Relaxed point defects in MgBeTe2 (I-42d)

Each is one defect in a periodic cell, named by the atoms that it adds and removes. Nearby atoms may have rearranged, and its site needn't be the most stable one. Unless it was free, the lattice is the bulk crystal's, which may come from another functional.

Co in place of one Mg atom (Be12CoMg11Te24, atomic moments summing to 2.7 μB), relaxed in HSE06:
48
Lattice="3.0645 -9.1936 -5.8421 3.0645 9.1936 -5.8421 9.1936 -3.0645 5.8421" pbc="T T T"
Mg 6.128 -3.038 -8.783
Be 9.177 -0.017 -8.78
Te 4.606 -4.864 -7.315
Te 7.66 -1.259 -7.29
Te 4.598 1.267 -7.31
Be 6.104 -6.155 -5.858
Mg 9.172 -3.084 -5.824
Be 6.118 0.005 -5.845
Mg 3.07 3.074 -5.844
Be 6.107 6.144 -5.84
Te 4.81 -7.732 -4.446
Te 7.348 -4.622 -4.372
Te 13.576 -4.532 -4.445
Te 4.859 -1.525 -4.376
Te 11.002 -1.53 -4.391
Te 7.383 1.541 -4.388
Te 4.875 4.607 -4.375
Mg 3.058 -6.145 -2.961
Mg 9.193 -6.134 -2.93
Be 6.103 -3.07 -2.92
Be 12.279 -3.053 -2.947
Mg 3.041 0 -2.899
Mg 9.188 0.003 -2.929
Be 6.132 3.067 -2.919
Te 7.662 -7.95 -1.48
Te 4.56 -4.323 -1.473
Te 10.739 -4.319 -1.489
Te 7.655 -1.81 -1.47
Te 4.601 1.805 -1.457
Te 10.727 1.816 -1.47
Te 7.663 4.327 -1.454
Te 10.793 -10.507 -1.408
Te 1.461 -1.741 -1.4
Be 9.202 -9.209 -0.007
Mg 6.124 -6.128 -0.027
Mg 12.253 -6.13 -0.008
Be 9.198 -3.068 -0.021
Mg 6.143 0.004 0.013
Be 9.218 3.081 -0.01
Te 7.931 -4.595 1.442
Te 10.449 -1.533 1.45
Te 10.438 -7.652 1.461
Te 4.327 -1.545 1.47
Te 7.965 1.539 1.47
Be 9.186 -6.105 2.925
Mg 6.151 -3.065 2.942
Be 9.206 -0.015 2.931
Co 9.189 -3.061 5.838

Co in place of one Mg atom (Be12CoMg11Te24, charge -1, atomic moments summing to 1.9 μB), relaxed in HSE06:
48
Lattice="3.0645 -9.1936 -5.8421 3.0645 9.1936 -5.8421 9.1936 -3.0645 5.8421" pbc="T T T"
Co 6.132 0.005 -11.553
Mg 6.087 -3.021 -8.829
Te 4.614 -4.862 -7.311
Te 7.658 -1.255 -7.327
Te 4.594 1.26 -7.335
Mg 9.191 -3.061 -5.858
Be 6.119 0.001 -5.869
Be 6.128 -6.141 -5.843
Mg 3.066 -3.073 -5.842
Te 4.86 -7.704 -4.461
Te 13.528 -4.55 -4.47
Te 7.382 -4.585 -4.383
Te 4.856 -1.506 -4.374
Te 11.01 -1.526 -4.402
Te 7.384 1.541 -4.405
Te 4.867 4.601 -4.391
Be 6.125 -9.171 -2.963
Mg 3.093 -6.167 -2.997
Be 12.268 -3.094 -2.967
Mg 9.191 -6.133 -2.928
Be 6.11 -3.06 -2.927
Mg 2.994 -0.031 -2.851
Mg 9.195 0.002 -2.941
Be 6.124 3.067 -2.934
Te 7.672 -7.946 -1.469
Te 4.567 -4.322 -1.485
Te 10.727 -4.322 -1.47
Te 7.656 -1.799 -1.465
Te 4.601 1.799 -1.47
Te 10.716 1.81 -1.467
Te 7.661 4.325 -1.475
Te 10.831 -10.529 -1.366
Te 1.424 -1.729 -1.363
Be 9.247 -9.222 -0.041
Mg 6.134 -6.117 -0.038
Be 9.191 -3.069 -0.002
Be 3.013 -3.037 -0.041
Mg 6.115 -0.006 0.024
Mg 12.256 -0.005 -0.014
Be 9.189 3.069 0.008
Te 10.445 -7.658 1.469
Te 7.932 -4.6 1.457
Te 4.317 -1.563 1.473
Te 10.446 -1.531 1.461
Te 7.938 1.516 1.471
Be 9.219 -6.098 2.955
Mg 6.189 -3.028 2.982
Be 9.173 -0.032 2.967

Co in place of one Mg atom (Be12CoMg11Te24, charge +3), loosely relaxed in HSE06:
48
Lattice="3.0645 -9.1936 -5.8421 3.0645 9.1936 -5.8421 9.1936 -3.0645 5.8421" pbc="T T T"
Mg 6.186 -3.028 -8.763
Mg 6.059 3.062 -8.791
Be 9.167 -0.123 -8.711
Te 4.597 -4.84 -7.334
Te 4.626 1.276 -7.28
Te 7.628 -1.264 -7.231
Be 6.076 -6.165 -5.928
Mg 9.165 3.063 -5.867
Mg 9.106 -3.152 -5.775
Be 6.101 0.012 -5.775
Mg 3.076 3.086 -5.831
Be 12.169 0.067 -5.724
Be 6.191 6.097 -5.695
Te 4.629 -7.919 -4.614
Te 13.743 -4.348 -4.603
Te 10.993 -1.564 -4.411
Te 7.382 1.557 -4.379
Te 7.246 -4.711 -4.337
Te 4.83 -1.533 -4.348
Te 4.88 4.587 -4.348
Mg 9.211 -6.136 -2.956
Be 6.077 -3.072 -2.907
Be 12.297 -2.945 -2.899
Mg 3.054 0.043 -2.894
Mg 9.161 -0.005 -2.931
Be 6.151 3.044 -2.88
Be 12.178 3.13 -2.896
Mg 9.237 6.061 -2.874
Te 10.774 -4.31 -1.561
Te 7.666 -7.963 -1.529
Te 4.508 -4.299 -1.49
Te 7.665 -1.837 -1.493
Te 10.734 1.804 -1.491
Te 4.6 1.799 -1.441
Te 7.658 4.319 -1.422
Te 10.853 -10.513 -1.254
Te 1.426 -1.71 -1.228
Be 9.216 -3.067 -0.057
Be 9.266 3.079 -0.054
Mg 12.252 -6.089 -0.023
Mg 6.202 0.013 -0.013
Te 7.945 -4.596 1.395
Te 10.458 -1.552 1.423
Te 10.433 -7.585 1.474
Te 4.372 -1.51 1.496
Te 8.036 1.552 1.475
Be 9.297 -0.023 2.912
Co 9.173 -3.063 5.658

Co in place of one Mg atom (Be12CoMg11Te24, charge -3), relaxed in HSE06:
48
Lattice="3.0645 -9.1936 -5.8421 3.0645 9.1936 -5.8421 9.1936 -3.0645 5.8421" pbc="T T T"
Mg 6.068 -2.966 -8.839
Te 4.627 -4.864 -7.32
Te 7.664 -1.25 -7.294
Te 4.613 1.268 -7.295
Be 6.076 -6.217 -5.838
Mg 3.102 -3.061 -5.841
Mg 9.182 -3.066 -5.827
Be 6.147 0.011 -5.84
Te 4.774 -7.812 -4.533
Te 13.633 -4.437 -4.515
Te 7.36 -4.614 -4.373
Te 11.02 -1.52 -4.371
Te 7.4 1.563 -4.373
Te 4.849 4.609 -4.363
Te 4.867 -1.492 -4.335
Be 6.073 -9.146 -2.981
Mg 3.127 -6.225 -3.034
Be 12.336 -3.104 -2.972
Mg 9.193 -6.119 -2.922
Be 6.12 -3.067 -2.915
Mg 9.213 0.016 -2.924
Be 6.122 3.09 -2.908
Mg 2.963 -0.016 -2.825
Te 7.666 -7.942 -1.464
Te 4.564 -4.329 -1.469
Te 10.755 -4.315 -1.462
Te 7.681 4.363 -1.471
Te 7.653 -1.784 -1.448
Te 4.62 1.784 -1.445
Te 10.73 1.845 -1.448
Te 10.829 -10.5 -1.33
Te 1.449 -1.733 -1.328
Be 9.247 -9.204 -0.033
Mg 6.15 -6.107 -0.035
Be 9.191 -3.067 -0.008
Be 3.022 -3.046 -0.024
Mg 12.237 -0.007 -0.008
Be 9.254 3.179 0.022
Mg 6.152 0.007 0.087
Te 10.477 -7.656 1.486
Te 7.965 -4.6 1.466
Te 4.324 -1.56 1.5
Te 10.434 -1.533 1.482
Te 7.978 1.577 1.488
Be 9.247 -6.064 2.981
Mg 6.26 -3.015 2.987
Be 9.161 -0.047 2.989
Co 9.183 -3.063 5.748

Co in place of one Mg atom (Be12CoMg11Te24, charge -2, atomic moments summing to 1.8 μB), relaxed in HSE06:
48
Lattice="3.0645 -9.1936 -5.8421 3.0645 9.1936 -5.8421 9.1936 -3.0645 5.8421" pbc="T T T"
Co 6.139 -0.003 -11.554
Mg 6.088 -3.022 -8.827
Te 4.615 -4.862 -7.318
Te 7.655 -1.261 -7.313
Te 4.591 1.252 -7.324
Be 6.134 -6.145 -5.858
Mg 9.195 -3.065 -5.861
Be 6.119 -0.001 -5.865
Te 4.877 -7.71 -4.459
Te 13.53 -4.559 -4.467
Te 7.38 -4.591 -4.38
Te 4.86 -1.514 -4.378
Te 11.005 -1.533 -4.387
Te 7.382 1.541 -4.398
Te 4.855 4.602 -4.396
Be 6.122 -9.184 -2.964
Mg 3.092 -6.18 -3.001
Be 12.279 -3.105 -2.969
Mg 9.192 0 -2.953
Mg 9.193 -6.133 -2.941
Be 6.108 -3.06 -2.936
Mg 3.005 -0.033 -2.888
Be 6.116 3.073 -2.943
Te 7.686 -7.957 -1.479
Te 4.565 -4.322 -1.487
Te 10.73 -4.324 -1.47
Te 7.66 -1.807 -1.471
Te 4.6 1.801 -1.477
Te 10.717 1.802 -1.475
Te 7.66 4.313 -1.471
Te 10.833 -10.536 -1.383
Te 1.426 -1.733 -1.388
Mg 6.13 -6.132 -0.052
Be 9.253 -9.241 -0.041
Mg 12.266 -6.138 -0.022
Be 9.192 -3.072 -0.014
Be 3.008 -3.033 -0.049
Mg 6.119 -0.002 -0.008
Mg 12.255 -0.005 -0.027
Be 9.19 3.058 0.004
Te 7.929 -4.607 1.441
Te 10.456 -7.666 1.458
Te 4.328 -1.555 1.456
Te 10.45 -1.536 1.451
Te 7.931 1.515 1.477
Be 9.219 -6.107 2.936
Mg 6.179 -3.039 2.956
Be 9.176 -0.038 2.952

Sb in place of one Mg atom (Be12Mg11SbTe24, charge -1), loosely relaxed in r2SCAN+rVV10:
48
Lattice="3.0645 -9.1936 -5.8421 3.0645 9.1936 -5.8421 9.1936 -3.0645 5.8421" pbc="T T T"
Mg 6.029 -3.011 -8.829
Be 9.173 -0.051 -8.762
Mg 6.08 3.007 -8.769
Te 4.591 -4.838 -7.287
Te 7.609 -1.268 -7.317
Te 4.564 1.238 -7.298
Mg 9.194 -3.018 -5.878
Be 12.2 -0.026 -5.856
Be 6.195 -6.038 -5.833
Mg 3.084 -3.026 -5.786
Be 6.096 -0.013 -5.81
Mg 9.258 2.99 -5.772
Be 6.212 5.915 -5.808
Te 13.436 -4.568 -4.367
Te 7.411 -4.489 -4.372
Te 10.953 -1.528 -4.356
Te 4.996 -7.548 -4.322
Te 4.778 -1.415 -4.287
Te 7.387 1.521 -4.349
Te 4.828 4.556 -4.332
Mg 9.16 -6.092 -2.916
Be 12.203 -3.134 -2.912
Be 6.066 -3.023 -2.919
Mg 9.166 -0.014 -2.867
Be 12.254 2.93 -2.933
Be 6.129 3.063 -2.89
Mg 9.2 6.123 -2.915
Mg 2.802 0.177 -2.686
Te 1.857 -2.268 -1.697
Te 10.609 -10.314 -1.57
Te 7.639 -7.952 -1.491
Te 4.693 -4.495 -1.459
Te 7.653 4.359 -1.465
Te 10.676 -4.339 -1.401
Te 7.609 -1.81 -1.426
Te 4.627 1.834 -1.41
Te 10.689 1.81 -1.427
Sb 0.649 0.228 -0.647
Be 9.163 -3.062 0.02
Mg 6.095 -0.011 0.039
Mg 12.257 0.004 -0.031
Be 9.162 3.126 0.051
Te 10.445 -7.742 1.393
Te 4.296 -1.595 1.439
Te 10.403 -1.45 1.395
Te 7.866 1.588 1.436
Te 7.963 -4.615 1.524
Be 9.154 0.084 2.883

Sb in place of one Mg atom (Be12Mg11SbTe24, charge -3), relaxed in r2SCAN+rVV10:
48
Lattice="3.0645 -9.1936 -5.8421 3.0645 9.1936 -5.8421 9.1936 -3.0645 5.8421" pbc="T T T"
Mg 6.154 -3.062 -8.81
Mg 6.2 2.913 -8.799
Be 9.243 -0.093 -8.724
Te 4.704 -4.928 -7.324
Te 4.655 1.162 -7.264
Te 7.704 -1.369 -7.249
Mg 3.106 2.999 -5.861
Be 6.117 6.07 -5.905
Mg 9.268 -3.149 -5.778
Be 6.356 -6.195 -5.741
Mg 3.233 -3.139 -5.737
Be 6.147 -0.169 -5.748
Mg 9.201 3.004 -5.717
Be 12.308 -0.325 -5.628
Te 4.986 -7.746 -4.379
Te 13.704 -4.455 -4.433
Te 4.849 4.529 -4.393
Te 7.369 1.464 -4.298
Te 7.608 -4.739 -4.225
Te 4.911 -1.59 -4.233
Te 10.866 -1.608 -4.109
Be 12.286 -3.211 -2.868
Be 6.215 -3.149 -2.902
Be 6.042 2.976 -2.856
Te 10.468 -9.447 -2.784
Mg 9.419 -6.553 -2.833
Mg 9.13 0.036 -2.713
Te 7.663 4.426 -1.655
Te 1.726 -1.876 -1.595
Te 10.888 1.847 -1.544
Te 4.657 -4.466 -1.441
Te 10.797 -4.519 -1.402
Te 4.579 1.634 -1.422
Te 7.696 -1.868 -1.32
Mg 1.327 0.833 -1.32
Te 7.601 -8.074 -1.244
Sb 10.752 -11.298 -0.68
Be 9.464 3.45 -0.305
Be 9.314 -3.122 0.049
Mg 6.236 -0.002 0.204
Te 8.24 1.921 0.964
Te 10.553 -7.795 1.431
Te 4.29 -1.627 1.422
Te 8.024 -4.64 1.47
Te 10.679 -1.655 1.532
Be 9.531 0.331 2.327
Be 9.401 -6.154 2.863
Mg 6.28 -2.968 2.91

Sb in place of one Mg atom (Be12Mg11SbTe24, charge -2, atomic moments summing to 0.5 μB), loosely relaxed in r2SCAN+rVV10:
48
Lattice="3.0645 -9.1936 -5.8421 3.0645 9.1936 -5.8421 9.1936 -3.0645 5.8421" pbc="T T T"
Mg 6.086 -3.017 -8.761
Be 9.192 -0.046 -8.78
Te 4.617 -4.854 -7.275
Te 7.638 -1.265 -7.255
Te 4.611 1.275 -7.285
Mg 3.098 3.126 -5.904
Be 6.108 -6.179 -5.76
Mg 3.086 -3.033 -5.817
Mg 9.186 -3.046 -5.828
Be 6.082 -0.024 -5.777
Be 12.153 0.117 -5.82
Mg 9.202 3.035 -5.747
Be 6.277 5.919 -5.7
Te 4.881 -7.793 -4.428
Te 7.355 -4.543 -4.37
Te 13.56 -4.538 -4.355
Te 10.983 -1.51 -4.364
Te 4.724 -1.419 -4.268
Te 7.384 1.51 -4.309
Te 4.848 4.532 -4.274
Mg 3.155 -6.262 -2.987
Mg 9.149 -6.091 -2.91
Be 12.29 -3.096 -2.921
Be 6.043 -3.03 -2.919
Mg 9.199 -0.004 -2.849
Be 6.108 3.013 -2.827
Mg 2.618 0.161 -2.625
Te 10.463 -9.981 -1.692
Te 7.566 -7.862 -1.459
Te 10.723 -4.316 -1.463
Te 1.845 -2.265 -1.523
Te 10.726 1.865 -1.467
Te 7.665 4.37 -1.453
Te 4.669 -4.475 -1.442
Te 7.608 -1.8 -1.449
Te 4.572 1.754 -1.382
Be 9.194 -3.043 -0.038
Be 9.221 3.193 0.031
Mg 6.082 -0.056 0.107
Te 10.415 -1.391 1.333
Te 10.515 -7.744 1.439
Te 8.046 -4.664 1.405
Te 7.894 1.663 1.373
Te 4.417 -1.701 1.586
Be 9.178 0.185 2.836
Be 9.296 -6.228 2.907
Mg 6.466 -3.168 3.138
Sb 9.173 -3.057 4.584

Sb in place of one Mg atom (Be12Mg11SbTe24, atomic moments summing to 0.5 μB), loosely relaxed in r2SCAN+rVV10:
48
Lattice="3.0645 -9.1936 -5.8421 3.0645 9.1936 -5.8421 9.1936 -3.0645 5.8421" pbc="T T T"
Mg 6.203 -3.079 -8.725
Te 4.617 -4.846 -7.295
Te 7.68 -1.235 -7.307
Te 4.608 1.29 -7.288
Be 6.126 -6.15 -5.827
Mg 3.076 -3.05 -5.837
Mg 9.188 -3.041 -5.837
Be 6.144 0.009 -5.842
Be 12.15 0.129 -5.816
Mg 3.063 3.069 -5.82
Mg 9.202 3.088 -5.786
Be 6.241 6.047 -5.81
Te 4.848 -7.717 -4.476
Te 7.399 -4.585 -4.395
Te 4.886 -1.523 -4.388
Te 10.983 -1.502 -4.378
Te 7.407 1.533 -4.354
Te 4.89 4.577 -4.376
Te 13.381 -4.722 -4.203
Be 6.114 -9.174 -2.976
Mg 3.116 -6.189 -2.984
Mg 9.185 -6.102 -2.922
Be 6.145 -3.07 -2.923
Be 12.223 -3.001 -2.865
Mg 3.116 0.034 -2.925
Mg 9.203 0.02 -2.882
Be 6.148 3.062 -2.901
Te 10.521 -10.131 -1.59
Te 1.778 -1.977 -1.562
Te 7.591 -7.85 -1.485
Te 4.647 -4.393 -1.482
Te 7.666 -1.798 -1.45
Te 10.711 -4.311 -1.431
Te 4.623 1.809 -1.438
Te 10.751 1.833 -1.433
Te 7.67 4.359 -1.449
Sb 11.809 5.809 -0.467
Be 9.183 -3.051 0.026
Mg 6.101 -0.039 0.008
Be 9.145 3.05 -0.004
Te 7.884 1.538 1.426
Te 10.482 -7.676 1.453
Te 7.978 -4.598 1.498
Te 4.355 -1.574 1.489
Te 10.454 -1.522 1.502
Be 9.261 -6.162 2.919
Be 9.214 0.094 2.891
Mg 6.2 -3.062 2.973

Sb in place of one Mg atom (Be24Mg23SbTe48, charge +1), relaxed in r2SCAN+rVV10:
96
Lattice="-9.1936 -9.1936 -5.8421 9.1936 -9.1936 -5.8421 6.1291 -6.1291 11.6842" pbc="T T T"
Te 1.868 -16.769 -10.152
Mg -0.048 -15.274 -8.729
Te 1.533 -19.645 -7.31
Te -4.558 -13.558 -7.307
Te 1.536 -13.513 -7.301
Mg 3.051 -15.329 -5.851
Be 6.092 -12.294 -5.882
Be -6.065 -12.318 -5.823
Be -0.004 -12.25 -5.842
Mg -3.054 -9.195 -5.842
Te 4.861 -19.887 -4.411
Te 1.254 -16.849 -4.39
Te -1.258 -13.784 -4.38
Te 4.852 -13.795 -4.389
Te -4.861 -10.731 -4.392
Te 1.263 -10.722 -4.387
Te -1.262 -7.663 -4.385
Te 4.866 -7.659 -4.4
Te 7.311 -10.823 -4.289
Mg 3.057 -18.37 -2.928
Be 0.003 -15.314 -2.92
Be 6.128 -15.326 -2.936
Mg -3.059 -12.263 -2.914
Mg 3.052 -12.252 -2.924
Mg 9.24 -12.308 -2.879
Be -6.1 -9.231 -2.902
Be 0 -9.194 -2.924
Be 6.094 -9.156 -2.894
Mg -3.051 -6.126 -2.936
Mg 3.06 -6.14 -2.919
Te 4.455 -22.581 -1.586
Te -1.541 -16.57 -1.464
Te 4.599 -16.581 -1.475
Te 1.531 -14.053 -1.459
Te 7.647 -14.068 -1.465
Te -1.534 -10.456 -1.467
Te 4.585 -10.449 -1.46
Te -4.592 -7.919 -1.475
Te 1.531 -7.932 -1.463
Te 7.666 -7.935 -1.47
Te -1.521 -4.323 -1.459
Mg -0.024 -18.357 0.006
Mg 6.13 -18.368 -0.013
Be -3.067 -15.314 -0.003
Be 3.077 -15.312 -0.014
Be 9.182 -15.329 -0.008
Mg -6.125 -12.259 -0.004
Mg -0.002 -12.251 -0.004
Mg 6.126 -12.253 -0.003
Be -3.051 -9.177 -0.019
Be 3.054 -9.189 0.009
Be 9.192 -9.195 0.003
Mg 0.004 -6.138 -0.005
Mg 6.146 -6.149 0.032
Te 4.325 -19.903 1.441
Te 1.822 -16.857 1.442
Te 10.434 -13.776 1.437
Te 7.925 -16.856 1.456
Te -1.812 -13.785 1.469
Te 4.33 -13.783 1.455
Te 1.795 -10.726 1.46
Te 7.921 -10.716 1.454
Te -1.797 -7.654 1.451
Te 4.327 -7.667 1.468
Te 1.811 -4.609 1.453
Be 3.073 -18.38 2.921
Be 9.184 -18.385 2.911
Mg 0.052 -15.281 2.863
Mg 6.123 -15.322 2.91
Mg 12.206 -15.348 2.859
Be 9.174 -12.251 2.911
Be -3.05 -12.202 2.876
Be 3.071 -12.249 2.914
Mg 0.005 -9.185 2.907
Mg 6.128 -9.192 2.93
Be 3.066 -6.141 2.93
Te 4.597 -17.119 4.376
Te 10.718 -17.12 4.375
Te 1.541 -13.518 4.382
Te 7.658 -13.527 4.365
Te -1.54 -10.986 4.373
Te 4.595 -10.994 4.384
Te 10.685 -10.959 4.37
Te 1.529 -7.398 4.386
Te 4.592 -4.864 4.382
Mg 9.177 -15.319 5.836
Be 6.122 -12.276 5.823
Be 0.03 -12.214 5.795
Mg 3.076 -9.188 5.836
Be 12.193 -12.194 5.856
Te 7.391 -10.75 7.282
Te 1.269 -10.719 7.3
Te 4.88 -7.655 7.315
Be 6.12 -9.235 8.726
Te 7.813 -8.053 10.102
Sb 6.119 -6.137 11.618

Sb in place of one Mg atom (Be24Mg23SbTe48, charge +2, atomic moments summing to 0.6 μB), relaxed in r2SCAN+rVV10:
96
Lattice="-9.1936 -9.1936 -5.8421 9.1936 -9.1936 -5.8421 6.1291 -6.1291 11.6842" pbc="T T T"
Te 1.86 -16.762 -10.141
Mg -0.067 -15.257 -8.683
Te 1.529 -19.649 -7.286
Te -4.611 -13.505 -7.309
Te 1.545 -13.516 -7.282
Be 6.098 -12.303 -5.924
Be 0.002 -18.383 -5.815
Mg 3.069 -15.312 -5.818
Be -6.078 -12.293 -5.758
Be -0.006 -12.251 -5.833
Mg -3.04 -9.19 -5.839
Mg 3.039 -9.193 -5.839
Te 4.856 -19.92 -4.384
Te 1.269 -16.849 -4.375
Te -1.262 -13.791 -4.387
Te 4.887 -13.764 -4.373
Te -4.844 -10.719 -4.367
Te 1.26 -10.727 -4.378
Te -1.252 -7.658 -4.382
Te 4.85 -7.667 -4.37
Te 7.332 -10.813 -4.299
Mg 3.07 -18.372 -2.921
Be 0.002 -15.316 -2.92
Be 6.139 -15.324 -2.924
Mg -3.045 -12.272 -2.909
Mg 3.053 -12.25 -2.916
Be -6.095 -9.253 -2.871
Be 0 -9.195 -2.92
Be 6.098 -9.131 -2.867
Mg -3.06 -6.149 -2.935
Mg 3.049 -6.134 -2.903
Mg 9.26 -12.327 -2.846
Te 4.495 -22.643 -1.552
Te -1.526 -16.588 -1.466
Te 4.598 -16.574 -1.471
Te 1.534 -14.056 -1.463
Te -1.536 -10.454 -1.464
Te 4.611 -10.467 -1.46
Te -4.606 -7.92 -1.451
Te 1.535 -7.941 -1.46
Te -1.523 -4.346 -1.473
Te 7.647 -14.064 -1.444
Te 7.659 -7.921 -1.436
Mg 0.009 -18.384 -0.02
Mg 6.127 -18.361 -0.005
Be 3.073 -15.309 -0.009
Be 9.189 -15.335 -0.001
Mg 6.133 -12.257 0.028
Mg 0.012 -12.244 -0.017
Be -3.054 -9.199 -0.002
Be 3.07 -9.189 0.003
Mg 0.003 -6.155 -0.003
Mg 6.114 -6.118 0.025
Te 1.814 -16.866 1.44
Te -1.799 -13.79 1.438
Te 10.446 -13.777 1.441
Te 4.326 -19.898 1.464
Te 7.926 -16.855 1.464
Te 4.33 -13.791 1.463
Te 1.809 -10.727 1.452
Te 7.937 -10.721 1.473
Te -1.807 -7.662 1.456
Te 4.332 -7.669 1.463
Te 1.803 -4.62 1.462
Mg 12.188 -15.388 2.838
Mg 0.072 -15.253 2.838
Be 3.065 -18.362 2.935
Be 9.172 -18.393 2.912
Mg 6.129 -15.316 2.924
Be 9.188 -12.264 2.924
Be -3.005 -12.223 2.867
Be 3.082 -12.246 2.909
Mg 0.013 -9.185 2.895
Mg 6.131 -9.192 2.926
Be 3.074 -6.154 2.932
Te 4.602 -17.118 4.384
Te 10.706 -17.124 4.377
Te 1.553 -13.518 4.381
Te 7.663 -13.515 4.383
Te -1.54 -10.973 4.366
Te 4.601 -10.993 4.382
Te 10.748 -11.011 4.371
Te 1.527 -7.402 4.386
Te 4.597 -4.871 4.375
Sb -3.063 -15.32 5.833
Be 6.125 -12.257 5.836
Be 0.03 -12.212 5.758
Mg 3.053 -9.213 5.825
Be 6.132 -6.135 5.82
Mg 3.075 -3.076 5.833
Be 12.208 -12.222 5.922
Te 1.244 -10.747 7.309
Te 7.41 -10.72 7.298
Te 4.859 -7.667 7.284
Be 6.076 -9.228 8.711
Te 7.767 -8 10.134

Sb in place of one Mg atom (Be12Mg11SbTe24, charge +3), relaxed in HSE06:
48
Lattice="3.0645 -9.1936 -5.8421 3.0645 9.1936 -5.8421 9.1936 -3.0645 5.8421" pbc="T T T"
Sb 6.129 -0.005 -11.659
Mg 6.238 -3.139 -8.681
Be 9.225 -0.112 -8.696
Mg 6.019 3.149 -8.664
Te 4.57 -4.865 -7.308
Te 7.656 -1.274 -7.256
Te 4.608 1.252 -7.286
Be 6.15 -6.1 -5.966
Mg 9.141 -3.124 -5.794
Be 6.127 0.004 -5.823
Be 12.184 0.002 -5.727
Be 6.169 6.126 -5.731
Te 10.963 -1.558 -4.369
Te 4.869 -1.546 -4.394
Te 7.39 1.541 -4.403
Te 4.88 4.587 -4.391
Te 4.879 -7.629 -4.339
Te 7.287 -4.682 -4.33
Te 13.508 -4.632 -4.342
Mg 3.152 0.111 -3.035
Be 12.139 3.064 -2.986
Mg 9.123 6.007 -2.998
Mg 9.202 -6.122 -2.927
Be 6.097 -3.044 -2.917
Be 12.237 -2.97 -2.879
Mg 9.156 0.005 -2.936
Be 6.146 3.055 -2.949
Te 10.705 -10.459 -1.478
Te 7.699 -7.977 -1.484
Te 4.549 -4.258 -1.455
Te 10.748 -4.326 -1.501
Te 1.554 -1.783 -1.495
Te 7.658 -1.813 -1.488
Te 4.623 1.817 -1.47
Te 10.73 1.798 -1.49
Te 7.629 4.31 -1.443
Be 9.2 -3.043 -0.06
Be 9.186 3.023 -0.117
Mg 6.114 -6.132 -0.017
Mg 12.251 -6.103 -0.006
Mg 6.184 0.022 -0.04
Mg 12.263 0.009 -0.018
Te 7.939 -4.575 1.394
Te 10.454 -1.536 1.413
Te 10.431 -7.619 1.465
Te 4.364 -1.493 1.466
Te 7.99 1.565 1.482
Be 9.3 0.013 2.853

Sb in place of one Mg atom (Be12Mg11SbTe24, charge +2, atomic moments summing to 0.6 μB), relaxed in HSE06:
48
Lattice="3.0645 -9.1936 -5.8421 3.0645 9.1936 -5.8421 9.1936 -3.0645 5.8421" pbc="T T T"
Mg 6.205 -3.119 -8.708
Be 9.204 -0.07 -8.727
Mg 6.036 3.126 -8.699
Te 4.568 -4.865 -7.311
Te 7.654 -1.26 -7.285
Te 4.593 1.255 -7.295
Be 6.14 -6.097 -5.924
Mg 9.165 -3.089 -5.824
Be 6.125 0.005 -5.838
Be 12.188 0.029 -5.79
Mg 9.172 3.063 -5.848
Be 6.162 6.106 -5.785
Te 7.33 -4.626 -4.368
Te 4.871 -1.538 -4.401
Te 10.982 -1.537 -4.388
Te 7.38 1.536 -4.391
Te 4.875 4.588 -4.397
Te 4.891 -7.601 -4.324
Te 13.473 -4.657 -4.323
Mg 3.127 0.079 -3.01
Be 12.18 3.055 -2.975
Mg 9.129 6.062 -2.997
Mg 9.189 -6.11 -2.937
Be 6.11 -3.047 -2.929
Be 12.23 -2.995 -2.895
Mg 9.169 0.002 -2.935
Be 6.133 3.06 -2.941
Te 10.63 -10.37 -1.546
Te 7.66 -7.938 -1.49
Te 4.576 -4.293 -1.47
Te 10.727 -4.314 -1.488
Te 1.609 -1.852 -1.54
Te 7.655 -1.808 -1.48
Te 4.604 1.821 -1.468
Te 10.727 1.806 -1.483
Te 7.64 4.324 -1.463
Be 9.176 3.038 -0.091
Mg 12.248 -6.102 -0.013
Be 9.186 -3.05 -0.038
Mg 6.153 0.014 -0.034
Mg 12.249 0.004 -0.01
Te 10.43 -7.634 1.444
Te 7.933 -4.583 1.422
Te 4.324 -1.502 1.443
Te 10.438 -1.531 1.436
Te 7.954 1.563 1.457
Be 9.247 0.031 2.858
Sb 9.181 -3.059 5.806

Sb in place of one Mg atom (Be12Mg11SbTe24, charge +1), loosely relaxed in HSE06:
48
Lattice="3.0645 -9.1936 -5.8421 3.0645 9.1936 -5.8421 9.1936 -3.0645 5.8421" pbc="T T T"
Be 9.192 -0.039 -8.755
Mg 6.186 -3.105 -8.733
Mg 6.064 3.09 -8.725
Te 4.586 -4.87 -7.303
Te 7.664 -1.256 -7.302
Te 4.591 1.251 -7.284
Be 6.141 -6.109 -5.886
Mg 3.063 -3.05 -5.841
Mg 9.189 -3.068 -5.835
Be 6.14 -0.002 -5.838
Be 12.185 0.049 -5.829
Mg 3.055 3.057 -5.822
Mg 9.19 3.056 -5.81
Be 6.183 6.071 -5.827
Te 7.377 -4.609 -4.383
Te 4.893 -1.543 -4.396
Te 10.992 -1.523 -4.383
Te 7.388 1.521 -4.364
Te 4.89 4.58 -4.389
Te 4.883 -7.615 -4.345
Te 13.463 -4.656 -4.297
Mg 3.122 0.031 -2.972
Mg 9.151 6.119 -2.968
Mg 9.195 -6.117 -2.924
Be 6.134 -3.071 -2.925
Be 12.228 -3.022 -2.89
Mg 9.188 -0.004 -2.902
Be 12.247 3.039 -2.944
Be 6.137 3.057 -2.921
Te 10.587 -10.308 -1.558
Te 1.68 -1.923 -1.554
Te 7.625 -7.913 -1.484
Te 4.622 -4.353 -1.469
Te 10.716 -4.31 -1.451
Te 7.657 -1.82 -1.454
Te 4.603 1.812 -1.457
Te 10.742 1.811 -1.455
Te 7.661 4.332 -1.467
Be 9.181 -3.064 0.008
Mg 6.139 -0.001 -0.009
Be 9.185 3.06 -0.048
Te 10.435 -7.665 1.439
Te 4.305 -1.521 1.434
Te 7.945 1.562 1.441
Te 7.942 -4.591 1.481
Te 10.435 -1.536 1.482
Be 9.206 0.042 2.886
Sb 9.175 -3.074 5.756
